Relaxed structures from a DFT study of a Si vacancy near the interface of Si4O5N2 on Si(001)

They can include metastable forms and reference structures, such as a clean host or a free molecule. Learned potentials proposed many of the starting structures, and made any amorphous part.

A periodic cell (H12N44O108Si307, charge -1, net moment 1 μB), relaxed in HSE06:
471
Lattice="11.5491 11.5491 0 -11.5491 11.5491 0 -0.5436 -0.5228 28.8671" pbc="T T T"
Si -2.086 15.952 0.002
O -0.646 7.261 0.154
O 0.402 11.333 0.311
O -0.811 18.687 0.268
O -11.17 11.253 0.365
O -8.25 11.287 0.355
O 3.295 11.307 0.36
Si -1.238 11.426 0.522
Si -2.254 3.743 0.57
O 5.122 6.049 0.574
Si 10.278 11.209 0.564
Si -6.606 11.254 0.63
O 5.117 17.567 0.614
Si 2.273 3.561 0.652
Si -6.996 7.532 0.676
Si 4.534 7.546 0.678
Si 4.935 11.231 0.653
Si 2.086 15.132 0.708
Si 5.079 14.816 0.828
Si -6.23 14.915 0.762
Si -2.078 7.417 1.007
Si 2.247 7.583 1.043
Si 1.839 11.345 1.147
O -1.95 14.726 1.096
Si -2.297 18.195 1.071
Si 2.257 19.141 1.056
Si -9.708 11.313 1.152
Si 9.56 13.229 1.826
O -6.007 8.068 1.853
O 5.513 8.068 1.866
Si -1.913 13.31 1.913
Si -2.008 20.754 1.913
Si 1.844 5.51 2.041
Si -1.986 9.561 1.976
Si 5.447 16.764 2.042
Si -5.979 16.852 2.014
Si 5.476 13.003 2.142
Si -6.016 13.057 2.067
Si 1.814 17.093 2.078
Si -2.148 5.462 2.212
Si -9.69 13.368 2.213
Si -6.01 9.659 2.298
Si 5.553 9.656 2.312
Si 1.84 13.367 2.269
Si 1.818 9.42 2.409
Si 1.817 20.958 2.437
Si -3.878 17.351 3.064
Si -3.936 13.277 3.252
Si 7.586 13.264 3.265
Si -0.18 1.839 3.399
Si -0.121 5.533 3.422
Si -4.146 5.58 3.402
Si -3.924 9.647 3.393
Si 7.667 9.635 3.361
Si -0.105 17.164 3.443
Si 3.72 5.568 3.491
Si -0.207 9.439 3.538
Si -0.151 13.364 3.499
Si 3.67 17.119 3.546
Si -0.249 20.964 3.498
Si -7.807 13.288 3.584
Si 3.706 13.265 3.649
Si -7.842 9.563 3.761
Si 3.701 9.568 3.754
Si -3.924 15.355 4.522
Si 7.537 7.599 4.64
Si -4.036 7.595 4.694
Si 7.511 15.189 4.734
Si -0.175 7.473 4.812
Si -0.163 11.411 4.835
Si 11.37 11.422 4.757
Si -3.953 11.492 4.81
Si 7.594 11.466 4.794
Si -0.159 15.282 4.843
Si -0.169 19.059 4.843
Si -0.148 3.682 4.851
Si 3.728 7.509 4.872
Si -7.803 15.242 4.885
Si 3.715 15.231 4.928
Si 3.72 19.068 4.903
Si -7.875 11.472 5.03
Si 3.654 11.443 5.07
Si -2.127 7.521 6.129
Si 5.69 7.546 6.147
Si -5.796 15.285 6.087
Si -2.126 15.276 6.115
Si -2.137 19.089 6.122
Si -2.114 3.694 6.155
Si 1.784 3.68 6.212
Si 1.76 7.523 6.179
Si -5.881 7.556 6.192
Si -9.862 11.437 6.221
Si -5.868 11.438 6.212
Si -2.069 11.44 6.2
Si 5.683 11.419 6.214
Si 9.488 11.445 6.173
Si 1.758 15.245 6.234
Si 5.664 15.218 6.221
Si 1.759 19.086 6.21
Si 1.691 11.418 6.284
Si -2.113 5.622 7.535
Si -5.909 9.492 7.546
Si -2.093 9.471 7.506
Si 1.735 9.455 7.543
Si 5.648 9.468 7.53
Si 9.46 9.483 7.495
Si -5.866 13.375 7.516
Si -2.087 13.365 7.54
Si -5.871 17.176 7.515
Si -2.115 17.186 7.521
Si 1.737 21.041 7.53
Si 1.748 1.78 7.588
Si -5.883 5.625 7.556
Si 1.768 5.619 7.566
Si 1.736 13.336 7.61
Si 5.645 13.309 7.59
Si 9.471 13.337 7.56
Si 1.765 17.178 7.587
Si -0.162 1.783 8.939
Si -3.996 5.628 8.947
Si -0.174 5.63 8.913
Si 3.728 5.629 8.89
Si -7.875 9.506 8.864
Si -3.993 9.491 8.908
Si -0.176 9.482 8.895
Si 3.682 9.485 8.86
Si 7.559 9.492 8.899
Si -7.823 13.327 8.865
Si -3.995 13.323 8.919
Si -0.181 13.34 8.94
Si 3.696 13.303 8.914
Si 7.555 13.307 8.938
Si -3.998 17.182 8.93
Si -0.186 17.186 8.916
Si 3.717 17.184 8.919
Si -0.173 21.045 8.886
Si -7.873 7.605 10.247
Si 3.684 7.589 10.241
Si -7.844 15.229 10.238
Si -4.011 3.68 10.271
Si -0.157 3.696 10.281
Si -4.004 7.583 10.276
Si -0.159 7.586 10.263
Si 7.547 7.584 10.267
Si -11.706 11.395 10.298
Si -7.855 11.407 10.253
Si -4.008 11.402 10.302
Si -0.164 11.395 10.293
Si 3.678 11.376 10.271
Si 7.54 11.389 10.314
Si -4.011 15.238 10.261
Si 3.702 15.225 10.258
Si -0.163 15.251 10.284
Si -0.16 19.146 10.256
Si -2.093 3.646 11.607
Si 1.791 3.663 11.617
Si -2.071 7.61 11.62
Si 1.766 7.561 11.639
Si -5.953 7.664 11.602
Si 5.601 7.661 11.6
Si -5.964 11.399 11.648
Si -5.936 15.236 11.613
Si -2.099 15.2 11.606
Si 1.783 15.211 11.625
Si 5.614 15.233 11.624
Si 1.759 19.116 11.641
Si -2.072 19.163 11.615
Si -9.76 11.393 11.661
Si -2.079 11.402 11.669
Si 1.776 11.381 11.669
Si 5.58 11.39 11.655
Si 9.474 11.398 11.673
Si -2.051 5.617 12.83
Si -5.999 5.696 12.836
Si 5.552 5.695 12.833
Si -2.052 17.17 12.828
Si 1.772 5.591 12.948
Si 1.767 17.143 12.949
Si -2.092 1.765 13.047
Si -9.788 13.311 13.044
Si -5.971 13.315 13.007
Si -2.093 13.316 13.045
Si 1.758 13.306 13.046
Si 5.576 13.308 13.012
Si -9.734 9.474 13.062
Si -5.921 9.532 13.099
Si -2.089 9.501 13.064
Si 1.812 9.464 13.067
Si 5.628 9.525 13.104
Si 9.461 9.499 13.067
Si -4.019 5.776 14.022
Si -4.019 17.326 14.023
Si -0.197 5.447 14.239
Si -0.2 16.996 14.238
Si 3.709 5.675 14.295
Si 3.704 17.224 14.294
Si -0.17 1.716 14.429
Si -0.142 9.425 14.391
Si -4.055 13.281 14.372
Si -0.172 13.263 14.43
Si 7.493 13.276 14.374
Si -7.865 13.367 14.425
Si 3.681 13.363 14.428
Si -0.14 20.977 14.39
Si -7.827 9.464 14.512
Si 3.721 9.461 14.517
Si -3.982 9.631 14.504
Si 7.567 9.626 14.51
Si -4.212 3.865 15.271
Si -4.209 15.417 15.274
Si -0.114 7.368 15.526
Si -0.115 18.917 15.525
Si -4.007 7.546 15.568
Si -4.006 19.089 15.575
Si 3.614 3.814 15.735
Si 3.61 15.362 15.734
Si -0.259 3.622 15.822
Si -11.733 11.323 15.803
Si -0.183 11.321 15.804
Si -7.815 11.453 15.805
Si 3.733 11.45 15.811
Si -0.259 15.17 15.822
Si -7.803 7.473 15.856
Si 3.749 7.47 15.861
Si -3.928 11.542 16.051
Si 7.62 11.539 16.056
Si -2.482 3.865 16.741
Si -2.479 15.411 16.744
Si -2.059 7.082 16.767
Si -5.921 15.995 16.783
Si 5.625 15.998 16.777
Si -2.057 18.62 16.771
Si -5.756 6.8 16.928
Si 5.796 6.796 16.938
Si 1.701 6.881 16.922
Si 1.7 18.425 16.917
Si -9.802 11.738 17.016
Si 1.746 11.738 17.022
H -9.817 13.238 17.015
H 1.731 13.238 17.019
Si 1.706 4.374 17.057
Si 1.705 15.922 17.057
Si -5.977 11.514 17.306
Si 5.57 11.515 17.314
N -2.257 5.431 17.41
N -2.251 16.971 17.423
Si -1.871 11.519 17.474
Si 9.677 11.514 17.476
O -3.255 2.761 17.762
O -3.255 14.303 17.758
O 1.398 7.84 18.231
O -6.195 10.12 18.203
O 5.35 10.124 18.217
O 1.394 19.373 18.23
O -5.508 15.495 18.328
O 6.037 15.503 18.323
N -1.796 7.64 18.407
O -2.082 10.237 18.449
O 9.471 10.228 18.443
N -5.91 12.897 18.421
N 5.636 12.902 18.424
N -1.795 19.183 18.406
O 1.977 3.709 18.543
O -5.248 6.984 18.483
O 6.302 6.977 18.494
O -1.314 12.671 18.538
O 1.972 15.267 18.548
O -1.32 1.107 18.552
Si -4.651 14.142 18.594
Si 6.894 14.151 18.593
Si -1.86 6.016 18.947
Si -1.86 17.564 18.96
Si -2.169 8.945 19.416
Si -9.71 11.497 19.355
Si 1.836 11.504 19.363
Si -2.17 20.488 19.412
O -0.432 5.457 19.465
Si -7.126 9.947 19.547
O -0.434 17.012 19.491
O -8.131 8.671 19.564
O 3.414 8.679 19.584
Si 4.423 9.953 19.564
N -7.994 11.451 19.604
N 3.551 11.456 19.614
Si 1.808 8.377 19.693
Si 1.813 19.918 19.686
Si -7.016 12.875 19.787
Si 4.528 12.881 19.789
N 1.037 1.486 19.945
Si -4.414 7.073 19.873
N 1.036 13.044 19.949
Si -4.414 18.626 19.886
Si 1.911 3.04 20.023
N -3.754 8.675 20.017
N 7.794 8.68 20.014
N -10.359 9.986 20.047
Si -0.69 12.874 20.043
Si 1.911 14.599 20.03
Si -0.685 1.305 20.052
N -3.075 5.932 20.123
N 1.185 9.995 20.061
O -4.142 13.847 20.091
O 7.396 13.867 20.095
N -3.07 17.494 20.141
N -8.082 14.066 20.57
N 3.469 14.077 20.573
O 1.345 7.106 20.68
O -1.178 9.032 20.75
O 1.353 18.659 20.687
O -1.174 20.565 20.74
Si 0.429 5.709 20.82
O -6.143 9.715 20.805
O 5.412 9.72 20.819
O 7.55 11.256 20.811
Si 0.432 17.266 20.843
O -1.403 2.464 20.936
H -5.425 6.848 20.911
H 6.127 6.855 20.925
O -3.996 11.242 20.853
O -0.951 11.538 20.896
O 10.623 11.523 20.923
O -1.4 14.035 20.932
O 1.308 4.299 20.961
O 1.311 15.854 20.973
Si -4.545 9.738 21.084
Si 7.016 9.752 21.08
Si -0.107 10.198 21.184
Si -4.507 12.738 21.238
Si 7.033 12.742 21.225
Si -0.095 21.718 21.181
N -6.188 12.72 21.333
N 5.356 12.719 21.333
Si -2.554 5.643 21.731
Si -2.546 17.221 21.753
N -0.82 5.879 22.03
H -8.645 12.035 22.069
H 2.895 12.064 22.084
Si -7.684 13.142 22.067
Si 3.869 13.158 22.073
N -0.809 17.445 22.062
O -2.919 4.147 22.213
O -2.918 15.717 22.217
Si -2.312 2.658 22.289
Si -2.302 14.231 22.293
O -3.573 13.228 22.46
O 7.962 13.21 22.456
O -3.499 6.67 22.555
O -4.273 9.238 22.61
O 7.328 9.288 22.61
O -3.473 18.27 22.569
O -11.016 10.303 22.677
O 0.507 10.4 22.682
Si -4.367 7.786 23.325
Si 7.216 7.844 23.345
O -5.955 7.405 23.38
O 5.622 7.495 23.365
O -1.44 2.424 23.618
O -7.63 13.562 23.639
O 3.948 13.578 23.646
O -1.412 14.006 23.615
H 1.198 4.702 23.737
Si -0.622 6.16 23.724
H 1.164 16.186 23.811
Si -0.628 17.684 23.769
O -0.777 7.741 24.083
Si -10.582 10.843 24.174
Si 0.968 10.91 24.182
O -0.769 19.245 24.2
N 0.822 5.448 24.305
O 3.202 8.129 24.331
H -4.459 15.921 24.286
H -4.511 4.35 24.363
O -1.943 5.533 24.445
O -8.364 8.046 24.371
O -9.084 11.464 24.36
O 2.478 11.499 24.369
N 0.798 16.953 24.357
O -1.968 17.063 24.453
O -0.007 0.502 24.596
Si -6.876 7.486 24.711
Si 4.678 7.538 24.679
O 0.022 12.124 24.669
N -3.76 7.723 24.925
Si -8.006 12.559 24.907
Si 3.567 12.582 24.919
Si -1.093 1.624 24.978
Si -1.111 13.227 25.003
N -3.751 19.302 24.955
N 0.844 9.489 25.127
N -4.49 16.525 25.092
N -4.469 4.926 25.191
N 0.844 21.009 25.171
O 4.542 6.025 25.282
Si -3.199 6.068 25.323
Si -3.213 17.635 25.326
Si -0.669 8.745 25.358
O -6.683 11.773 25.409
O 4.888 11.798 25.433
O 4.582 17.556 25.4
Si 2.164 8.502 25.539
O -1.796 9.889 25.471
O 9.759 9.886 25.488
Si -0.672 20.277 25.452
Si -9.395 8.458 25.575
O -2.39 12.438 25.603
O 9.198 12.433 25.681
N -6.205 8.6 25.834
N 5.341 8.603 25.857
O -0.513 2.721 26.001
Si 1.324 5.531 25.956
Si -4.524 8.808 26.047
N -4.309 10.527 26.041
Si 1.25 17.06 26.02
Si 7.023 8.789 26.12
N 7.246 10.517 26.101
O -8.553 13.479 26.118
O 3.013 13.504 26.124
O -0.657 14.315 26.096
Si -5.876 16.687 26.068
Si -5.84 5.125 26.196
O 1.783 7.064 26.189
O 1.724 18.594 26.236
Si -2.684 10.997 26.273
Si 8.878 10.975 26.318
O 2.452 4.452 26.373
O 2.401 16.002 26.433
Si -5.661 11.444 26.645
O -0.676 7.888 26.721
O -8.625 9.326 26.684
O 2.914 9.373 26.66
Si 5.895 11.449 26.68
N -6.48 15.198 26.676
N 5.048 15.219 26.831
N -2.697 6.142 26.941
O -0.729 19.49 26.864
N -0.022 5.225 26.998
Si -8.151 14.821 26.976
Si 3.347 14.833 27.028
N -2.741 17.686 26.956
N -0.096 16.81 27.053
Si -7.124 9.08 27.191
Si 4.404 9.102 27.192
O -5.117 12.831 27.263
O 6.426 12.839 27.32
O -5.35 17.579 27.317
Si -0.395 3.579 27.36
O -5.261 6.003 27.443
Si -1.106 6.486 27.42
Si -0.686 15.223 27.464
Si -1.176 18.064 27.524
O 7.402 8.301 27.634
O -4.118 8.355 27.557
Si -5.396 14.356 27.779
N -6.481 10.521 27.881
N 5.054 10.533 27.899
O 9.217 10.931 27.901
O -2.342 11.014 27.863
Si -3.931 6.776 27.956
Si 6.013 14.282 27.967
O -3.965 15.066 27.959
Si -4.026 18.24 27.992
O 0.754 2.868 28.229
O -7.178 7.875 28.245
O -1.694 3.501 28.286
O 4.317 7.916 28.258
O 0.39 14.472 28.44
O -4.172 3.375 28.556
H 1.182 7.297 28.555
H 1.131 18.831 28.587
N -8.287 14.545 28.703
N 3.061 14.516 28.725

A periodic cell (H12N44O108Si307, charge -2), relaxed in HSE06:
471
Lattice="11.5491 11.5491 0 -11.5491 11.5491 0 -0.5436 -0.5228 28.8671" pbc="T T T"
Si -2.081 15.917 0.003
O -0.649 7.257 0.157
O 0.405 11.319 0.312
O -0.792 18.664 0.285
O -11.164 11.262 0.368
O -8.248 11.293 0.354
O 3.296 11.304 0.367
Si -1.234 11.406 0.531
Si -2.254 3.741 0.578
O 5.071 6.043 0.573
Si 10.284 11.204 0.583
Si -6.606 11.253 0.634
O 5.139 17.57 0.616
Si 2.269 3.556 0.655
Si -6.992 7.528 0.685
Si 4.516 7.551 0.684
Si 4.935 11.231 0.664
Si 2.091 15.164 0.723
Si 5.083 14.821 0.833
Si -6.236 14.913 0.77
Si -2.081 7.41 1.013
Si 2.233 7.594 1.057
O -1.954 14.655 1.05
Si 2.263 19.121 1.067
Si -9.704 11.31 1.158
Si 1.839 11.352 1.155
Si -2.218 18.079 1.158
Si 9.562 13.229 1.83
O -5.997 8.072 1.855
O 5.511 8.067 1.862
Si -1.905 13.279 1.921
Si -1.991 20.755 1.923
Si 1.827 5.512 2.039
Si -1.987 9.55 1.98
Si 5.449 16.767 2.05
Si -6.015 16.854 2.016
Si 5.474 13.006 2.147
Si -6.013 13.055 2.071
Si 1.777 17.098 2.124
Si -2.154 5.458 2.219
Si -9.69 13.367 2.218
Si -6.011 9.661 2.303
Si 5.561 9.652 2.315
Si 1.835 13.379 2.266
Si 1.816 9.43 2.422
Si 1.815 20.952 2.434
Si -3.908 17.35 3.011
Si -0.348 17.229 3.185
Si -3.933 13.275 3.255
Si 7.586 13.265 3.268
Si -0.18 1.842 3.403
Si -0.128 5.537 3.424
Si -4.149 5.581 3.406
Si -3.925 9.648 3.397
Si 7.68 9.639 3.358
Si 3.695 5.566 3.492
Si -0.209 9.452 3.546
Si -0.151 13.399 3.507
Si 3.663 17.121 3.533
Si -0.245 20.965 3.514
Si -7.806 13.289 3.586
Si 3.701 13.272 3.65
Si -7.845 9.56 3.762
Si 3.706 9.569 3.757
Si -3.928 15.369 4.502
Si 7.543 7.59 4.617
Si -4.037 7.597 4.697
Si 7.507 15.19 4.737
Si -0.18 15.404 4.737
Si -0.175 7.481 4.814
Si -0.166 11.434 4.832
Si 11.376 11.425 4.759
Si -3.953 11.494 4.813
Si 7.59 11.465 4.796
Si -0.157 18.998 4.776
Si -0.15 3.686 4.853
Si 3.727 7.508 4.872
Si -7.809 15.243 4.888
Si 3.71 15.241 4.926
Si 3.721 19.064 4.902
Si -7.877 11.47 5.03
Si 3.654 11.448 5.069
Si -2.128 7.525 6.13
Si 5.699 7.548 6.134
Si -5.793 15.29 6.076
Si -2.109 15.294 6.074
Si -2.114 19.085 6.084
Si -2.117 3.696 6.156
Si 1.782 3.682 6.215
Si 1.761 7.529 6.179
Si -5.883 7.559 6.191
Si -9.862 11.442 6.224
Si -5.869 11.44 6.212
Si -2.068 11.449 6.2
Si 5.681 11.426 6.216
Si 9.489 11.446 6.169
Si 5.657 15.221 6.219
Si 1.715 15.273 6.178
Si 1.74 19.085 6.18
Si 1.688 11.428 6.279
Si -2.114 5.625 7.535
Si -5.91 9.494 7.546
Si -2.093 9.478 7.504
Si 1.734 9.464 7.54
Si 5.649 9.469 7.521
Si 9.463 9.473 7.475
Si -5.866 13.381 7.51
Si -2.084 13.389 7.518
Si -5.868 17.18 7.507
Si -2.116 17.193 7.498
Si 1.734 21.033 7.514
Si 1.749 1.783 7.591
Si -5.884 5.628 7.555
Si 1.768 5.623 7.565
Si 5.64 13.315 7.59
Si 9.469 13.337 7.559
Si 1.723 13.368 7.576
Si 1.764 17.183 7.567
Si -0.164 1.784 8.939
Si -3.998 5.631 8.946
Si -0.175 5.633 8.912
Si 3.731 5.633 8.884
Si -7.882 9.507 8.857
Si -3.994 9.496 8.905
Si -0.176 9.488 8.893
Si 3.683 9.489 8.854
Si 7.564 9.492 8.886
Si -7.82 13.332 8.864
Si -3.99 13.334 8.906
Si 3.68 13.317 8.896
Si 7.553 13.31 8.936
Si -0.181 13.351 8.924
Si -3.993 17.187 8.918
Si -0.187 17.19 8.898
Si 3.71 17.186 8.909
Si -0.174 21.044 8.874
Si -7.876 7.606 10.241
Si 3.684 7.593 10.236
Si -7.856 11.408 10.247
Si -7.842 15.234 10.236
Si -0.161 19.146 10.246
Si -4.011 3.682 10.27
Si -0.157 3.698 10.28
Si -4.004 7.587 10.273
Si -0.159 7.59 10.26
Si 7.548 7.586 10.258
Si -11.707 11.392 10.291
Si -4.006 11.412 10.293
Si -0.164 11.406 10.284
Si 3.673 11.388 10.258
Si 7.541 11.388 10.306
Si -4.01 15.245 10.254
Si 3.698 15.231 10.251
Si -0.164 15.259 10.273
Si -2.093 3.648 11.606
Si 1.791 3.665 11.615
Si -2.071 7.613 11.618
Si 1.766 7.564 11.635
Si -5.955 7.666 11.598
Si 5.602 7.664 11.594
Si -5.963 11.403 11.641
Si 5.577 11.395 11.644
Si -5.933 15.241 11.608
Si -2.097 15.204 11.599
Si 1.78 15.216 11.619
Si 5.611 15.235 11.619
Si 1.756 19.118 11.635
Si -2.071 19.165 11.608
Si -9.761 11.394 11.656
Si -2.078 11.408 11.662
Si 1.775 11.386 11.662
Si 9.473 11.398 11.668
Si -2.051 5.62 12.828
Si -6 5.699 12.833
Si 5.554 5.699 12.83
Si -2.052 17.173 12.824
Si 1.772 5.594 12.946
Si 1.766 17.146 12.946
Si -2.092 1.764 13.044
Si -9.789 13.312 13.041
Si -5.97 13.318 13.003
Si -2.092 13.322 13.04
Si 1.757 13.311 13.042
Si 5.575 13.31 13.007
Si -9.735 9.474 13.058
Si -5.921 9.535 13.093
Si -2.088 9.506 13.059
Si 1.812 9.469 13.062
Si 5.626 9.529 13.097
Si 9.46 9.499 13.063
Si -4.02 5.777 14.02
Si -4.018 17.328 14.022
Si -0.197 5.449 14.237
Si -0.201 16.999 14.237
Si 3.71 5.677 14.292
Si 3.704 17.226 14.292
Si -0.171 1.716 14.427
Si -0.142 9.428 14.389
Si -4.055 13.284 14.369
Si -0.172 13.267 14.427
Si 7.492 13.277 14.371
Si -7.865 13.368 14.421
Si 3.681 13.365 14.425
Si -0.141 20.977 14.388
Si -7.827 9.465 14.508
Si 3.721 9.463 14.513
Si -3.982 9.632 14.5
Si 7.566 9.627 14.506
Si -4.212 3.866 15.269
Si -4.208 15.419 15.273
Si -0.113 7.37 15.524
Si -0.116 18.918 15.527
Si -4.006 7.547 15.566
Si -4.005 19.091 15.575
Si 3.615 3.816 15.732
Si 3.611 15.363 15.733
Si -0.259 3.623 15.82
Si -11.734 11.324 15.803
Si -0.183 11.325 15.803
Si -7.816 11.454 15.803
Si 3.733 11.452 15.809
Si -0.259 15.173 15.82
Si -7.802 7.474 15.855
Si 3.751 7.472 15.859
Si -3.928 11.543 16.048
Si 7.619 11.539 16.054
Si -2.481 3.865 16.739
Si -2.478 15.413 16.745
Si -2.057 7.082 16.766
Si -5.92 15.997 16.783
Si 5.626 15.999 16.776
Si -2.057 18.622 16.776
Si -5.754 6.801 16.927
Si 5.798 6.798 16.941
Si 1.703 6.882 16.919
Si 1.7 18.426 16.917
Si -9.802 11.737 17.016
Si 1.747 11.74 17.02
H -9.818 13.236 17.019
H 1.732 13.239 17.02
Si 1.707 4.374 17.054
Si 1.706 15.922 17.058
Si -5.978 11.514 17.303
Si 5.57 11.515 17.314
N -2.256 5.431 17.41
N -2.252 16.973 17.428
Si -1.871 11.52 17.474
Si 9.675 11.513 17.477
O -3.254 2.762 17.762
O -3.255 14.304 17.759
O 1.402 7.839 18.229
O -6.196 10.119 18.202
O 5.352 10.126 18.221
O 1.394 19.372 18.233
O -5.509 15.495 18.328
O 6.038 15.503 18.323
N -1.794 7.639 18.406
O -2.08 10.237 18.448
O 9.467 10.228 18.447
N -5.91 12.896 18.42
N 5.635 12.903 18.424
N -1.798 19.183 18.411
O 1.977 3.709 18.542
O -5.244 6.983 18.483
O 6.305 6.978 18.497
O -1.316 12.67 18.542
O 1.973 15.267 18.55
O -1.321 1.105 18.554
Si -4.652 14.141 18.593
Si 6.894 14.15 18.592
Si -1.858 6.016 18.947
Si -1.862 17.564 18.966
Si -2.167 8.945 19.416
Si -9.71 11.495 19.355
Si 1.837 11.504 19.361
Si -2.173 20.488 19.418
O -0.43 5.457 19.465
Si -7.125 9.947 19.546
O -0.435 17.014 19.497
O -8.131 8.67 19.566
O 3.417 8.679 19.585
Si 4.426 9.954 19.568
N -7.994 11.449 19.603
N 3.552 11.456 19.616
Si 1.811 8.376 19.691
Si 1.813 19.917 19.689
Si -7.016 12.874 19.786
Si 4.527 12.882 19.791
N 1.037 1.485 19.945
Si -4.411 7.071 19.874
N 1.036 13.044 19.95
Si -4.415 18.624 19.893
Si 1.912 3.039 20.022
N -3.751 8.674 20.017
N 7.793 8.678 20.023
Si -0.69 12.873 20.046
Si 1.91 14.599 20.032
Si -0.685 1.304 20.054
N -3.072 5.931 20.124
N -10.358 9.985 20.051
N 1.187 9.993 20.057
O -4.143 13.845 20.09
O 7.398 13.861 20.093
N -3.07 17.493 20.148
N -8.081 14.064 20.57
N 3.469 14.077 20.576
O 1.348 7.106 20.679
O -1.175 9.031 20.749
O 1.353 18.658 20.691
O -1.174 20.566 20.744
Si 0.431 5.709 20.821
O -6.142 9.714 20.803
O 5.412 9.72 20.825
O 7.551 11.252 20.823
O -1.402 2.462 20.939
H -5.423 6.847 20.91
H 6.124 6.851 20.928
O -3.995 11.241 20.853
O -0.947 11.535 20.899
O 10.625 11.522 20.925
O -1.4 14.032 20.937
Si 0.43 17.266 20.851
O 1.31 4.298 20.959
O 1.31 15.853 20.975
Si -4.543 9.737 21.084
Si 7.016 9.748 21.095
Si -0.103 10.196 21.184
Si -4.507 12.737 21.238
Si 7.034 12.739 21.227
Si -0.094 21.717 21.187
N -6.188 12.717 21.331
N 5.356 12.719 21.333
Si -2.551 5.644 21.733
Si -2.546 17.222 21.764
N -0.816 5.88 22.031
H -8.645 12.031 22.066
H 2.895 12.062 22.084
Si -7.684 13.137 22.067
Si 3.87 13.155 22.077
N -0.81 17.444 22.07
O -2.915 4.146 22.214
O -2.918 15.716 22.22
Si -2.311 2.656 22.294
Si -2.302 14.23 22.298
O -3.575 13.226 22.46
O 7.959 13.214 22.458
O -3.497 6.672 22.552
O -4.271 9.237 22.61
O 7.327 9.284 22.624
O -3.472 18.274 22.574
O -11.017 10.303 22.683
O 0.517 10.393 22.679
Si -4.365 7.786 23.328
O -5.953 7.405 23.38
O 5.63 7.488 23.385
Si 7.223 7.841 23.37
O -1.441 2.415 23.621
O -7.628 13.555 23.638
O 3.955 13.57 23.65
O -1.414 14.001 23.62
H 1.195 4.697 23.745
Si -0.619 6.16 23.727
H 1.146 16.165 23.823
Si -0.629 17.68 23.781
O -0.775 7.74 24.084
Si -10.582 10.838 24.183
Si 0.975 10.905 24.182
O -0.765 19.241 24.209
N 0.824 5.449 24.309
O 3.214 8.123 24.341
H -4.466 15.926 24.303
H -4.506 4.345 24.363
O -1.944 5.533 24.442
O -8.36 8.045 24.371
O -9.084 11.461 24.361
O 2.484 11.495 24.37
N 0.799 16.947 24.359
O -1.972 17.061 24.459
O -0.005 0.5 24.606
Si -6.873 7.483 24.713
Si 4.688 7.532 24.701
O 0.023 12.116 24.659
N -3.757 7.721 24.925
Si -8.004 12.554 24.911
Si 3.575 12.575 24.927
Si -1.096 1.618 24.986
Si -1.104 13.221 25.008
N -3.742 19.295 24.977
N 0.849 9.483 25.125
N -4.488 16.524 25.114
N -4.467 4.924 25.188
N 0.846 21.003 25.177
O 4.549 6.024 25.309
Si -3.198 6.066 25.325
Si -0.665 8.743 25.362
O -6.681 11.767 25.409
O 4.896 11.788 25.436
Si -3.207 17.627 25.357
O 4.586 17.551 25.396
Si 2.171 8.5 25.544
O -1.792 9.887 25.473
O 9.767 9.881 25.502
Si -0.669 20.268 25.468
Si -9.392 8.451 25.579
O -2.382 12.433 25.612
O 9.196 12.423 25.686
N -6.202 8.596 25.837
N 5.351 8.597 25.878
O -0.524 2.723 26.004
Si 1.326 5.53 25.963
Si -4.522 8.806 26.05
N -4.306 10.525 26.043
Si 1.252 17.052 26.025
N 7.252 10.502 26.122
O -8.551 13.477 26.116
O 3.022 13.496 26.131
O -0.633 14.305 26.094
Si -5.865 16.691 26.102
Si -5.838 5.119 26.195
O 1.785 7.063 26.194
Si 7.034 8.771 26.156
O 1.73 18.586 26.233
Si -2.68 10.992 26.282
Si 8.883 10.966 26.336
O 2.451 4.446 26.373
O 2.408 15.994 26.424
Si -5.661 11.439 26.65
O -0.673 7.884 26.723
O -8.62 9.32 26.686
O 2.919 9.381 26.656
Si 5.901 11.44 26.69
N -6.48 15.197 26.688
N 5.053 15.214 26.83
N -2.694 6.139 26.941
O -0.723 19.477 26.876
N -0.021 5.224 27.002
Si -8.15 14.818 26.982
Si 3.351 14.829 27.035
N -2.732 17.67 26.981
N -0.09 16.8 27.055
Si -7.121 9.073 27.198
Si 4.404 9.103 27.202
O -5.123 12.826 27.268
O 6.428 12.835 27.323
O -5.331 17.577 27.347
Si -0.396 3.578 27.366
O -5.257 6.002 27.436
Si -1.105 6.483 27.424
Si -0.678 15.211 27.469
Si -1.169 18.051 27.545
O -4.113 8.351 27.558
O 7.422 8.283 27.664
Si -5.396 14.352 27.789
N -6.48 10.516 27.883
N 5.054 10.532 27.908
O 9.225 10.934 27.915
O -2.34 11 27.869
Si -3.93 6.772 27.959
Si 6.016 14.278 27.972
O -3.964 15.057 27.95
Si -3.997 18.217 28.062
O 0.754 2.861 28.226
O -7.172 7.868 28.247
O -1.69 3.509 28.298
O 4.295 7.915 28.261
O 0.408 14.471 28.442
O -4.166 3.372 28.553
H 1.17 7.313 28.568
H 1.15 18.829 28.595
N -8.292 14.533 28.704
N 3.068 14.525 28.731
